Relaxed surfaces of InSn2Br5 (I4/mcm)

Miller indices refer to the conventional cell with roughly a = 8.2 Å, c = 13.9 Å. A slab's termination, or an adsorbate's site, needn't be the most stable one. Unless it was free, the lattice is the bulk crystal's, which may come from another functional.

A (001) slab (20 Br, 4 In and 8 Sn atoms), relaxed in r2SCAN+rVV10:
32
Lattice="8.278 0 0 0 8.278 0 0 0 28.5614" pbc="T T F"
In 0 0 7.627
Br 5.547 1.301 8.722
Br 1.301 2.731 8.722
Br 6.977 5.547 8.722
Br 2.731 6.977 8.722
Br 4.139 4.139 10.642
Sn 2.727 1.452 10.718
Sn 6.826 2.727 10.718
Sn 1.452 5.551 10.718
Sn 5.551 6.826 10.718
Br 0 0 10.798
Br 5.456 1.354 12.706
Br 1.354 2.822 12.706
Br 6.924 5.456 12.706
Br 2.822 6.924 12.706
In 4.139 4.139 14.211
In 0 0 14.35
Br 2.785 1.317 15.855
Br 6.961 2.785 15.855
Br 1.317 5.493 15.855
Br 5.493 6.961 15.855
Sn 5.591 1.412 17.843
Sn 1.412 2.687 17.843
Br 4.139 4.139 17.763
Sn 6.866 5.591 17.843
Sn 2.687 6.866 17.843
Br 0 0 17.92
Br 2.838 1.408 19.839
Br 6.87 2.838 19.839
Br 1.408 5.44 19.839
Br 5.44 6.87 19.839
In 4.139 4.139 20.934

A (001) slab (20 Br, 4 In and 8 Sn atoms), relaxed in r2SCAN+rVV10 with the first 16 atoms held:
32
Lattice="8.278 0 0 0 8.278 0 0 0 26.9937" pbc="T T F"
Br 0 0 10.725
Sn 5.581 1.442 10.725
Sn 1.442 2.697 10.725
Br 4.139 4.139 10.725
Sn 6.836 5.581 10.725
Sn 2.697 6.836 10.725
Br 2.81 1.329 12.713
Br 6.949 2.81 12.713
Br 1.329 5.468 12.713
Br 5.468 6.949 12.713
In 0 0 14.281
In 4.139 4.139 14.281
Br 5.468 1.329 15.848
Br 1.329 2.81 15.848
Br 6.949 5.468 15.848
Br 2.81 6.949 15.848
In 0 0 7.607
In 4.139 4.139 7.607
Br 2.757 1.382 8.554
Br 6.896 2.757 8.554
Br 1.382 5.521 8.554
Br 5.521 6.896 8.554
Br 0 0 17.651
Br 4.139 4.139 17.651
Sn 2.72 1.419 17.998
Sn 6.859 2.72 17.998
Sn 1.419 5.558 17.998
Sn 5.558 6.859 17.998
Br 5.442 1.303 19.797
Br 1.303 2.836 19.797
Br 6.975 5.442 19.797
Br 2.836 6.975 19.797

A (103) slab (60 Br, 12 In and 24 Sn atoms), relaxed in r2SCAN+rVV10 with the first 38 atoms held:
96
Lattice="14.8955 0 0 4.6004 15.9041 0 0 0 26.7533" pbc="T T F"
In 9.692 1.505 11.32
Br 13.152 1.888 11.284
In 11.992 9.457 11.32
Br 15.453 9.84 11.284
Br 6.97 3.676 11.356
Br 9.271 11.628 11.356
Sn 1.547 1.054 11.632
Sn 3.847 9.006 11.632
Br 13.068 6.221 12.02
Br 15.368 14.173 12.02
Br 15.99 3.992 12.348
Br 18.29 11.944 12.348
Br 4.016 1.764 12.677
Br 6.317 9.716 12.677
Sn 15.537 6.931 13.065
Sn 17.837 14.883 13.065
Br 10.114 4.309 13.341
Br 12.414 12.261 13.341
Br 3.932 6.097 13.413
In 7.392 6.479 13.377
Br 6.232 14.049 13.413
In 9.692 14.431 13.377
Sn 13.341 3.257 13.688
Sn 15.641 11.209 13.688
Br 7.729 0.69 14.077
Br 10.029 8.642 14.077
Br 11.389 1.014 14.405
Br 13.69 8.966 14.405
Br 15.05 1.339 14.733
Br 17.35 9.291 14.733
Sn 11.738 6.723 15.122
Sn 14.038 14.675 15.122
In 2.791 3.501 15.433
Br 6.252 3.884 15.397
In 5.092 11.453 15.433
Br 8.552 11.836 15.397
Br 14.965 5.672 15.47
Br 17.265 13.624 15.47
Br 4.896 0.061 7.026
Br 7.227 7.828 7.031
In 6.503 15.432 7.584
Br 4.993 4.19 7.919
Br 7.291 12.197 7.894
Br 7.935 2.084 8.11
Sn 10.617 6.686 8.081
Br 10.206 10.027 8.053
Sn 12.884 14.623 8.106
Br 13.074 7.56 8.613
Br 15.357 15.443 8.578
Sn 7.462 4.81 8.925
Sn 9.845 12.591 8.9
Br 10.999 4.219 9.128
Sn 5.391 1.551 9.232
Br 2.03 2.252 9.168
Sn 7.487 9.309 9.163
Br 4.41 10.232 9.241
Br 13.263 12.147 9.16
In 14.158 4.687 9.498
In 16.445 12.531 9.497
Br 4.278 14.55 9.921
Br 1.973 6.671 9.976
Br 7.938 14.91 10.302
Br 5.708 6.932 10.352
Br 9.472 7.331 10.5
Br 11.777 15.277 10.53
Sn 3.76 4.848 10.953
Sn 6.076 12.683 10.994
Sn 9.587 3.165 15.804
Sn 11.824 11.017 15.756
Br 3.789 0.359 16.222
Br 6.082 8.307 16.254
Br 9.058 5.962 16.399
Br 11.432 13.899 16.454
Br 12.074 3.736 16.789
Br 14.337 11.649 16.822
In 13.29 0.626 17.249
In 15.589 8.481 17.262
Sn 6.458 1.242 17.522
Br 11.908 8.061 17.512
Br 9.675 0.041 17.587
Br 3.138 6.479 17.631
Sn 8.834 8.926 17.593
Br 5.456 14.42 17.589
Sn 6.444 5.107 17.828
Sn 8.578 12.957 17.852
Br 3.142 10.408 18.145
Br 0.87 2.427 18.168
Sn 2.504 0.394 18.645
Br 4.599 3.051 18.651
Sn 4.773 8.378 18.672
Br 6.898 10.986 18.697
Br 8.209 3.266 18.829
Br 10.524 11.255 18.864
In 12.919 13.569 19.169
Br 8.262 7.539 19.724
Br 10.683 15.619 19.73

A (102) slab (40 Br, 8 In and 16 Sn atoms), relaxed in r2SCAN+rVV10 with the first 28 atoms held:
64
Lattice="8.278 0 0 0 21.8255 0 0 0 24.3103" pbc="T T F"
Br 5.468 8.61 10.165
Br 2.81 19.522 10.165
Br 1.329 3.427 10.483
Br 6.949 14.34 10.483
Br 0 0 10.807
In 4.139 5.456 10.807
Br 0 10.913 10.807
In 4.139 16.369 10.807
Br 1.329 7.486 11.13
Br 6.949 18.399 11.13
Br 5.468 2.303 11.449
Br 2.81 13.216 11.449
Sn 2.697 9.819 11.746
Sn 5.581 20.731 11.746
Sn 6.836 8.867 12.564
Sn 1.442 19.78 12.564
Br 6.949 5.47 12.862
Br 1.329 16.383 12.862
Br 2.81 0.287 13.18
Br 5.468 11.2 13.18
In 0 2.317 13.504
Br 4.139 7.773 13.504
In 0 13.229 13.504
Br 4.139 18.686 13.504
Br 2.81 4.346 13.827
Br 5.468 15.259 13.827
Br 1.329 10.076 14.146
Br 6.949 20.989 14.146
Br 1.359 0.589 7.353
Br 6.919 11.502 7.353
Sn 1.045 4.266 7.849
Sn 7.233 15.179 7.849
Br 2.588 6.419 7.895
Br 5.69 17.332 7.895
Br 4.184 3.025 8.026
Br 4.094 13.938 8.026
In 0.074 8.474 8.43
Br 2.842 10.525 8.436
In 8.204 19.386 8.43
Br 5.436 21.437 8.436
Br 7.068 5.507 8.693
Br 1.21 16.42 8.693
Sn 6.619 2.03 9.019
Sn 1.659 12.943 9.019
Sn 2.844 0.936 9.51
Sn 5.434 11.849 9.51
Sn 1.295 6.837 14.8
Sn 6.983 17.749 14.8
Sn 5.798 5.743 15.291
Sn 2.48 16.656 15.291
Br 5.349 2.266 15.618
Br 2.929 13.179 15.618
Br 6.981 8.161 15.874
In 4.213 10.212 15.881
Br 1.297 19.074 15.874
In 4.065 21.125 15.881
Br 8.233 4.748 16.284
Br 0.045 15.661 16.284
Br 1.551 1.354 16.415
Br 6.727 12.267 16.415
Sn 3.094 3.507 16.461
Sn 5.184 14.42 16.461
Br 2.78 7.184 16.957
Br 5.498 18.097 16.957

A (101) slab (40 Br, 8 In and 16 Sn atoms), relaxed in r2SCAN+rVV10 with the first 26 atoms held:
64
Lattice="9.21 0 0 -1.7697 14.79 0 0 0 28.6486" pbc="T T F"
Sn 6.054 4.607 11.994
Sn 0.564 12.002 11.994
Br 3.29 4.466 12.176
Br 7.01 11.861 12.176
In 8.235 0.491 12.536
In 2.745 7.886 12.536
Br -0.325 6.285 12.896
Br 3.395 13.68 12.896
Sn 3.63 1.193 13.078
Sn 7.35 8.588 13.078
Br 6.359 2.922 14.176
Br 0.869 10.317 14.176
Br 5.49 6.505 14.324
Br 0 13.9 14.324
Br 0.901 2.693 14.473
Br 4.621 10.088 14.473
Sn 3.63 4.422 15.571
Sn 7.35 11.817 15.571
Br 2.095 6.725 15.753
Br 5.815 14.12 15.753
In 8.235 5.124 16.113
In 2.745 12.519 16.113
Br 3.97 1.149 16.473
Br 7.69 8.544 16.473
Sn 1.206 1.008 16.655
Sn 4.926 8.403 16.655
Br 3.679 11.925 7.071
Br 4.737 0.973 7.259
Br 8.137 8.282 7.356
Sn 1.905 10.103 8.286
Sn 7.098 2.441 8.458
Br 5.756 4.815 8.516
Br 0.236 12.212 8.584
In 6.551 10.74 9.119
Sn 3.25 13.801 9.127
In 2.714 3.504 9.247
Br 2.053 6.594 9.167
Br 5.977 14.125 9.225
Sn -0.684 6.723 9.485
Br -0.348 3.371 10.49
Br 3.311 10.695 10.564
Br 5.549 1.914 10.738
Br -0.033 9.245 10.783
Br 2.102 0.463 10.933
Br 5.764 7.866 10.909
Br 5.158 5.152 17.716
Br -0.274 12.538 17.74
Br 1.71 3.7 17.911
Br 5.523 11.16 17.866
Br 2.179 9.709 18.084
Br 7.608 2.243 18.158
Sn 6.174 13.682 19.163
In 4.546 2.111 19.402
Br -0.487 6.279 19.424
Sn 2.24 6.603 19.521
In -1.062 9.664 19.53
Br 3.436 13.81 19.482
Br 1.503 0.799 20.133
Br 5.254 8.193 20.064
Sn 0.161 3.173 20.191
Sn 3.585 10.301 20.362
Br 6.563 12.123 21.292
Br 2.523 4.641 21.389
Br 1.811 8.48 21.578

A (114) slab (40 Br, 8 In and 16 Sn atoms), relaxed in r2SCAN+rVV10 with the first 26 atoms held:
64
Lattice="11.7069 0 0 5.8535 13.6972 0 0 0 26.4949" pbc="T T F"
Sn 8.78 0.758 11.268
Br 6.901 10.164 11.549
Br 10.659 10.164 11.549
Br 0 0 11.728
Br 5.853 0 11.728
In 5.853 6.849 11.728
In 11.707 6.849 11.728
Br 6.901 3.533 11.908
Br 10.659 3.533 11.908
Sn 8.78 12.939 12.189
Br 14.634 8.558 12.524
Br 2.927 1.927 12.883
Sn 4.966 11.196 13.247
Sn 12.594 11.196 13.247
Br 8.78 6.767 13.612
Br 8.78 0.137 13.971
Sn 8.78 9.453 14.306
Br 4.806 5.161 14.587
Br 12.754 5.161 14.587
In 5.853 1.846 14.767
In 11.707 1.846 14.767
Br 5.853 8.694 14.767
Br 11.707 8.694 14.767
Br 6.901 12.228 14.946
Br 10.659 12.228 14.946
Sn 14.634 7.936 15.227
Br 2.891 2.862 7.428
Sn 10.094 7.708 7.616
Br 8.953 10.076 7.927
Sn 3.417 6.205 8.259
Br 6.997 1.386 8.495
Br 10.786 1.373 8.454
Br 11.668 4.879 8.494
Br 5.921 4.971 8.478
Br 12.417 8.502 8.697
In 11.567 11.716 8.934
Br 4.633 8.445 9.048
In 5.877 11.696 9.032
Br 8.727 13.44 9.461
Sn 1.352 2.529 9.6
Sn 9.312 3.901 9.579
Sn 5.116 2.678 9.915
Br 8.932 6.862 9.951
Br 14.645 11.777 10.499
Br 2.977 5.28 10.759
Br 8.73 3.414 15.736
Br 14.622 10.614 15.996
Br 2.775 1.832 16.544
Sn 6.591 6.017 16.579
Sn 2.395 4.793 16.916
Sn 10.354 6.165 16.895
Br 8.833 8.952 17.034
Br 7.074 0.25 17.447
In 11.683 10.695 17.463
In 5.993 10.675 17.561
Br 10.997 0.193 17.798
Br 5.786 3.724 18.016
Br 11.746 3.815 18.001
Br 4.71 7.309 18
Br 12.627 7.321 18.041
Sn 8.29 2.489 18.236
Br 8.607 12.315 18.568
Sn 1.613 0.987 18.879
Br 8.816 5.833 19.067

A (112) slab (30 Br, 6 In and 12 Sn atoms), relaxed in r2SCAN+rVV10 with the first 18 atoms held:
48
Lattice="9.21 0 0 0 11.7069 0 0 0 27.8976" pbc="T T F"
Br 1.77 0 11.689
Br 1.77 5.853 11.689
Br 3.97 8.78 12.144
Sn 1.206 8.78 12.374
Br 7.585 6.901 12.686
Br 7.585 10.659 12.686
Br 2.639 2.927 13.761
In 4.515 0 13.949
Sn 9.12 0.887 13.949
Sn 9.12 4.966 13.949
In 4.515 5.853 13.949
Br 6.391 2.927 14.136
Br 1.444 6.901 15.212
Br 1.444 10.659 15.212
Sn 7.823 8.78 15.523
Br 5.059 8.78 15.754
Br 7.26 0 16.208
Br 7.26 5.853 16.208
Br 5.355 0.179 7.02
Br 4.895 5.768 6.983
Br 7.645 3.08 7.772
Sn 5.078 3.091 8.15
Br 1.893 1.18 8.19
Sn 3.751 11.062 8.992
Br 6.314 8.556 9.212
Sn 4.104 7.062 9.301
In 8.232 0.142 9.448
In 8.274 6.138 9.614
Br 0.789 8.849 9.649
Br 5.141 1.13 10.62
Br 5.283 4.89 10.594
Sn 2.228 2.838 11.066
Br 8.718 2.888 11.291
Br 0.311 2.888 16.607
Sn 6.801 2.838 16.831
Br 3.889 1.13 17.278
Br 3.747 4.89 17.304
Br 8.24 8.849 18.249
In 0.756 6.138 18.284
In 0.797 0.142 18.45
Sn 4.926 7.062 18.597
Br 2.715 8.556 18.685
Sn 5.279 11.062 18.905
Br 7.136 1.18 19.707
Sn 3.951 3.091 19.748
Br 1.384 3.08 20.125
Br 3.674 0.179 20.878
Br 4.135 5.768 20.915

A (213) slab (40 Br, 8 In and 16 Sn atoms), relaxed in r2SCAN+rVV10 with the first 21 atoms held:
64
Lattice="9.21 0 0 3.7202 18.1326 0 0 0 26.4767" pbc="T T F"
Br 9.536 16.87 11.024
In 6.465 11.901 11.05
Br 9.21 5.669 11.78
Br 3.395 12.6 12.535
In 6.465 17.569 12.509
Sn 7.35 0.296 12.73
Br 2.2 8.39 12.949
Br 5.815 6.435 13.005
Br 0.869 2.318 13.057
Sn 8.646 8.332 13.172
Br 9.21 11.337 13.238
Sn 9.774 14.343 13.304
Br 4.621 2.224 13.42
Br 7.01 14.285 13.528
Br 3.395 16.24 13.471
Sn 7.35 4.246 13.747
Br 5.815 10.075 13.942
In 2.745 5.106 13.968
Br 9.21 17.006 14.697
In 2.745 10.774 15.427
Br 8.885 5.805 15.452
Br 9.411 1.815 7.221
Br 3.02 8.266 7.193
Br 12.083 15.878 7.489
Sn 5.006 9.831 8.03
Sn 5.334 17.822 7.986
Br 9.512 5.583 8.135
In 6.543 0.632 8.518
Br 3.528 12.058 8.538
Br 3.267 1.307 9.564
Sn 1.779 7.169 9.718
Br 5.919 15.027 9.843
In 6.553 6.058 9.93
Sn 3.223 15.026 10.036
Br 9.463 13.155 10.063
Sn 0.895 3.145 10.308
Br 3.748 17.987 10.294
Br 3.341 4.958 10.38
Br 8.33 9.014 10.422
Br 7.041 2.93 10.474
Br 4.634 8.981 10.492
Sn 10.988 11.064 10.921
Br 5.888 17.908 15.836
Br 7.716 1.606 15.89
Sn 7.233 11.571 15.863
Br 10.09 13.665 15.96
Br 5.502 4.569 16.127
Sn 4.554 1.493 16.189
Br 4.61 13.584 16.331
Sn 5.972 7.76 16.421
Br 8.916 9.443 16.36
Br 3.235 7.441 16.485
In 11.78 16.622 16.625
Br 2.232 3.294 16.806
Sn 7.277 15.69 16.897
Br 5.447 10.226 17.68
In 8.055 3.836 17.966
Br 8.937 17.228 18.346
Sn 3.889 4.938 18.438
Br 7.6 13.051 18.813
Br 6.302 6.712 18.945
Sn 4.961 13.299 18.986
Br 5.351 15.988 19.064
Br 5.261 2.769 19.262

A (110) slab (20 Br, 4 In and 8 Sn atoms), relaxed in r2SCAN+rVV10 with the first 12 atoms held:
32
Lattice="9.21 0 0 -1.7697 9.0384 0 0 0 26.0469" pbc="T T F"
Sn 1.86 2.26 10.984
Br 7.115 5.516 11.144
Br 4.046 8.042 11.144
Br 8.341 2.072 13.023
Br 4.589 2.447 13.023
Br 1.52 4.974 13.023
Sn 4.284 5.204 13.023
Sn 6.876 8.353 13.023
Br 0.431 8.584 13.023
Br 7.115 5.516 14.903
Br 4.046 8.042 14.903
Sn 1.86 2.26 15.063
Br 6.958 0.37 7.255
Br -0.974 6.899 7.255
Sn 0.435 0.529 7.367
Br 3.331 0.938 9.078
Br 0.28 3.449 9.078
Sn 5.553 6.746 9.25
In 6.261 2.082 10.137
Br 3.73 4.531 10.111
In 0.84 6.544 10.137
Br 7.406 8.996 10.09
In 6.67 2.437 15.91
In 1.11 7.014 15.91
Br 7.431 9.027 15.936
Br 3.755 4.561 15.957
Sn 5.607 6.811 16.797
Br 3.44 1.07 16.969
Br 0.389 3.581 16.969
Sn 3.285 3.991 18.68
Br 5.972 4.15 18.792
Br 2.925 6.658 18.792

A (100) slab (30 Br, 6 In and 12 Sn atoms), relaxed in r2SCAN+rVV10 with the first 16 atoms held:
48
Lattice="8.278 0 0 0 14.2214 0 0 0 25.4282" pbc="T T F"
Br 2.81 1.988 11.309
Br 5.468 5.123 11.309
Br 5.468 9.098 11.309
Br 2.81 12.234 11.309
Sn 5.581 0 11.422
Sn 2.697 7.111 11.422
Sn 1.442 0 12.677
Sn 6.836 7.111 12.677
Br 6.949 1.988 12.79
Br 1.329 5.123 12.79
Br 1.329 9.098 12.79
Br 6.949 12.234 12.79
Br 4.139 0 14.119
In 4.139 3.555 14.119
Br 4.139 7.111 14.119
In 4.139 10.666 14.119
Br 1.293 1.929 7.18
Br 6.985 5.182 7.18
Br 6.985 9.04 7.18
Br 1.293 12.292 7.18
Sn 7.022 0 7.348
Sn 1.256 7.111 7.348
Br 5.489 1.924 8.544
Br 2.789 5.187 8.544
Br 2.789 9.035 8.544
Br 5.489 12.297 8.544
Sn 2.62 0 8.606
Sn 5.658 7.111 8.606
In 0 3.555 9.75
In 0 10.666 9.75
Br 8.267 0 9.959
Br 0.011 7.111 9.959
Br 1.317 2.014 15.41
Br 6.961 5.096 15.41
Br 6.961 9.125 15.41
Br 1.317 12.207 15.41
Sn 6.774 0 15.804
Sn 1.504 7.111 15.804
Sn 2.572 0 16.811
Sn 5.706 7.111 16.811
Br 5.426 2.022 17.039
Br 2.852 5.089 17.039
Br 2.852 9.133 17.039
Br 5.426 12.2 17.039
In 0 3.555 17.796
In 0 10.666 17.796
Br 0.157 0 18.298
Br 8.121 7.111 18.298

A (301) slab (40 Br, 8 In and 16 Sn atoms), relaxed in r2SCAN+rVV10 with the first 28 atoms held:
64
Lattice="8.278 0 0 -4.139 21.7299 0 0 0 26.9582" pbc="T T F"
Br 5.468 4.776 11.233
Br 2.81 19.243 11.333
Sn -2.697 21.216 11.6
Sn 2.697 6.706 11.723
Br 0 13.961 11.662
Br 5.468 8.679 11.99
Br 6.949 1.416 12.09
In 0 17.451 12.339
Br 2.81 11.757 12.588
Br 1.329 4.494 12.687
Sn 6.836 6.467 12.955
Br 0 20.942 13.016
Sn 5.581 13.686 13.078
Br 2.81 15.659 13.345
Br 1.329 8.397 13.445
In 4.139 2.702 13.693
Br -2.81 18.737 13.942
Br -1.329 11.475 14.042
Sn 1.442 13.447 14.309
Br 4.139 6.192 14.371
Sn 2.697 20.667 14.432
Br 1.329 0.91 14.699
Br -1.329 15.377 14.799
In 4.139 9.682 15.048
Br 6.949 3.988 15.296
Br 1.329 18.455 15.396
Br 4.139 13.173 15.725
Sn -1.442 20.428 15.664
Br 6.821 5.486 7.271
Sn 1.141 7.399 7.704
Br -1.328 9.307 7.902
Br 2.683 5.229 8.552
Br 1.329 12.582 8.571
Sn 5.564 7.191 8.961
Br 2.752 9.06 9.138
Sn -1.209 14.483 9.102
Br 1.326 16.365 9.309
In 0.18 3.653 9.862
Br 5.519 12.34 9.888
Br -1.279 19.628 9.895
Br -0.008 6.961 10.286
Sn 2.657 14.19 10.309
Sn 1.259 21.332 10.535
Br 2.745 1.648 10.554
Br -2.762 16.138 10.625
In -0.065 10.536 10.887
Br -1.326 7.922 16.007
Br 5.506 0.668 16.119
Sn 1.489 5.892 16.185
In 4.036 16.53 16.269
Br 1.325 11.002 16.609
Br 2.882 3.639 16.853
Sn 5.712 5.709 17.055
Br 4.401 20.206 17.077
In -0.025 1.88 17.329
Br 1.386 14.963 17.377
Sn -1.455 13.029 17.515
Br 2.929 7.629 17.668
Br 5.471 10.698 18.178
Sn 2.581 12.766 18.397
Br -0.133 5.414 18.52
In -0.11 9.264 18.718
Br 5.301 14.698 18.944
Br 0.125 12.422 19.839

A (111) slab (40 Br, 8 In and 16 Sn atoms), relaxed in r2SCAN+rVV10 with the first 26 atoms held:
64
Lattice="11.7069 0 0 -5.8535 15.3789 0 0 0 25.9096" pbc="T T F"
Br 1.047 5.851 10.845
Br 4.806 5.851 10.845
Br 2.927 2.237 11.39
Br 0 0 11.602
Br 5.853 0 11.602
Sn -0.887 7.689 11.602
Sn 6.741 7.689 11.602
Br 2.927 13.142 11.814
Br 1.047 9.528 12.358
Br 4.806 9.528 12.358
Sn -2.927 15.041 12.422
Br 8.78 5.136 12.583
In 0 3.288 12.955
In 5.853 3.288 12.955
Br 8.78 1.439 13.327
Sn 2.927 6.913 13.488
Br -1.047 12.427 13.551
Br 6.901 12.427 13.551
Br -2.927 8.812 14.096
Br 0 6.576 14.308
Br 5.853 6.576 14.308
Sn 0.887 14.265 14.308
Sn 4.966 14.265 14.308
Br 2.927 4.339 14.52
Br 1.047 0.724 15.065
Br 4.806 0.724 15.065
Br 2.922 7.006 7.285
In 5.582 5.808 7.882
Br 0.996 14.627 8.149
Br 4.816 14.695 8.16
Sn -2.967 9.024 8.275
Br 2.9 10.994 8.614
Br 5.926 8.749 8.805
Br -0.067 8.795 8.885
Sn 5.027 0.911 9.075
Sn 0.784 0.99 9.078
Br 8.773 6.503 9.155
Sn 2.69 8.407 9.578
Br 6.933 2.842 9.677
Br 10.598 2.86 9.738
Br -2.925 13.996 9.825
In 0.428 12.005 10.289
In 5.362 11.979 10.31
Sn 8.789 0.65 10.609
Br -2.971 10.179 10.673
Br 2.971 11.775 15.236
Sn 8.772 5.926 15.301
In -0.428 9.949 15.621
In 6.345 9.975 15.6
Br 2.925 7.958 16.085
Br -1.079 3.733 16.232
Br 6.962 3.715 16.172
Sn -2.69 13.548 16.332
Br 8.788 0.072 16.755
Sn 5.069 5.585 16.831
Sn 0.826 5.664 16.834
Br 0.067 13.159 17.024
Br 5.781 13.206 17.105
Br -2.9 10.961 17.296
Sn 2.967 12.931 17.634
Br 6.891 7.259 17.75
Br -0.996 7.327 17.761
In 0.272 0.768 18.028
Br -2.922 14.948 18.625

A (211) slab (30 Br, 6 In and 12 Sn atoms), relaxed in r2SCAN+rVV10 with the first 19 atoms held:
48
Lattice="9.21 0 0 -1.9504 14.7673 0 0 0 25.0068" pbc="T T F"
Sn 3.63 5.872 10.671
Br 1.77 8.298 10.753
Sn -0.09 10.724 10.834
Sn 6.054 2.36 11.377
Br 3.29 2.572 11.468
In 4.515 10.373 11.648
Br 3.865 13.777 11.977
Br 7.585 8.798 12.109
Br 6.359 4.891 12.47
Br 7.26 12.447 12.544
Br 0.901 5.236 12.618
Br 8.885 1.329 12.979
Br 1.444 11.117 13.111
In 0.794 14.522 13.44
Br 3.97 7.555 13.62
Sn 1.206 7.767 13.711
Br 5.49 1.829 14.335
Sn 5.4 14.17 14.254
Sn 3.63 4.255 14.416
Br 9.093 0.035 7.053
Sn 7.387 2.193 7.368
Br -0.387 8.914 7.925
Sn 2.29 8.804 7.974
Br 5.71 0.47 8.527
In 2.705 2 8.503
Br 2.039 5.482 8.492
Br 2.584 11.277 8.936
Br 5.47 4.12 9.026
Br 6.451 11.512 9.111
Br 5.125 7.839 9.447
Br 8.83 2.76 9.573
Sn 6.695 14.086 9.792
In 8.06 6.386 9.913
Br 0.236 14.011 10.012
Sn -1.279 10.921 14.815
In 8.341 3.65 15.049
Br 5.158 10.864 15.179
Br 2.121 2.361 15.686
Br 7.561 7.531 15.681
Br -1.067 13.294 15.999
Br 2.773 13.613 16.231
Br 1.68 6.065 16.302
In 4.532 8.21 16.546
Br 5.167 4.738 16.596
Br 1.367 9.776 16.774
Sn 5.015 1.335 17.107
Br 7.693 1.227 17.164
Sn 0.064 7.694 17.707

A (310) slab (40 Br, 8 In and 16 Sn atoms), relaxed in r2SCAN+rVV10 with the first 32 atoms held:
64
Lattice="14.2214 0 0 -7.1107 13.0887 0 0 0 26.398" pbc="T T F"
Br 5.123 0.372 11.422
Br 9.098 0.372 11.422
Sn 0 4.839 11.375
Sn 0 0.515 11.493
Br 5.123 4.767 11.518
Br 9.098 4.767 11.518
In -3.555 7.853 11.89
Br 0 7.853 11.89
In 3.555 7.853 11.89
Br 7.111 7.853 11.89
Sn 7.111 2.102 12.287
Br -5.123 10.939 12.262
Br 5.123 10.939 12.262
Br 1.988 2.246 12.359
Br 12.234 2.246 12.359
Sn 0 10.868 12.405
Br -1.988 5.607 14.039
Br 1.988 5.607 14.039
Sn 7.111 10.074 13.993
Sn 7.111 5.751 14.111
Br -1.988 10.003 14.136
Br 1.988 10.003 14.136
Br 0 0 14.508
In 3.555 0 14.508
Br 7.111 0 14.508
In 10.666 0 14.508
Br 5.123 3.086 14.88
Br 9.098 3.086 14.88
Sn 0 7.338 14.905
Sn 0 3.015 15.023
Br 5.123 7.481 14.976
Br 9.098 7.481 14.976
Sn 0 0.499 7.396
Br 5.142 8.023 8.782
Br 9.08 8.023 8.782
Br -5.153 12.497 8.77
Br 5.153 12.497 8.77
Sn 0 8.405 9.078
Br 0 2.558 9.169
Br 7.111 2.673 9.241
In 3.708 2.505 9.713
In 10.514 2.505 9.713
Sn 7.111 5.479 9.725
Br -1.977 5.691 9.721
Br 1.977 5.691 9.721
Sn 7.111 9.62 9.673
Br -1.95 10.067 9.81
Br 1.95 10.067 9.81
Br -5.16 10.875 16.588
Br 5.16 10.875 16.588
Br 1.977 2.163 16.677
Br 12.245 2.163 16.677
Sn 7.111 2.374 16.673
In 3.708 5.348 16.685
In 10.514 5.348 16.685
Sn 0 11.322 16.725
Br 7.111 5.18 17.157
Br 0 5.295 17.229
Sn 7.111 12.537 17.32
Br -1.958 8.445 17.628
Br 1.958 8.445 17.628
Br -1.969 12.919 17.616
Br 1.969 12.919 17.616
Sn 0 7.354 19.002
